Relaxed crystal structures

Li2AlRhO4 (C2/m), relaxed in r2SCAN:
{"group": "C2/m", "cell": {"a": 9.635, "b": 2.89, "c": 5.089, "beta": 100.28}, "sites": [["Li", "4i", 0.2454, 0, 0.7524], ["Al", "2a", 0, 0, 0], ["Rh", "2d", 0, 0.5, 0.5], ["O", "4i", 0.1134, 0, 0.3474], ["O", "4i", 0.3906, 0, 0.1138]]}

Li2CaHfO4 (P2/c), relaxed in r2SCAN:
{"group": "P2/c", "cell": {"a": 5.766, "b": 6.195, "c": 5.617, "beta": 114.84}, "sites": [["Li", "2e", 0, 0.629, 0.25], ["Li", "2f", 0.5, 0.8812, 0.25], ["Ca", "2e", 0, 0.1225, 0.25], ["Hf", "2f", 0.5, 0.3685, 0.25], ["O", "4g", 0.2522, 0.1428, 0.0178], ["O", "4g", 0.2863, 0.3883, 0.4786]]}

Li2CaHfO4 (I-4m2), relaxed in r2SCAN:
{"group": "I-4m2", "cell": {"a": 4.257, "c": 10.36}, "sites": [["Li", "2b", 0, 0, 0.5], ["Li", "2d", 0, 0.5, 0.75], ["Ca", "2a", 0, 0, 0], ["Hf", "2c", 0, 0.5, 0.25], ["O", "4e", 0, 0, 0.242], ["O", "4f", 0, 0.5, 0.052]]}
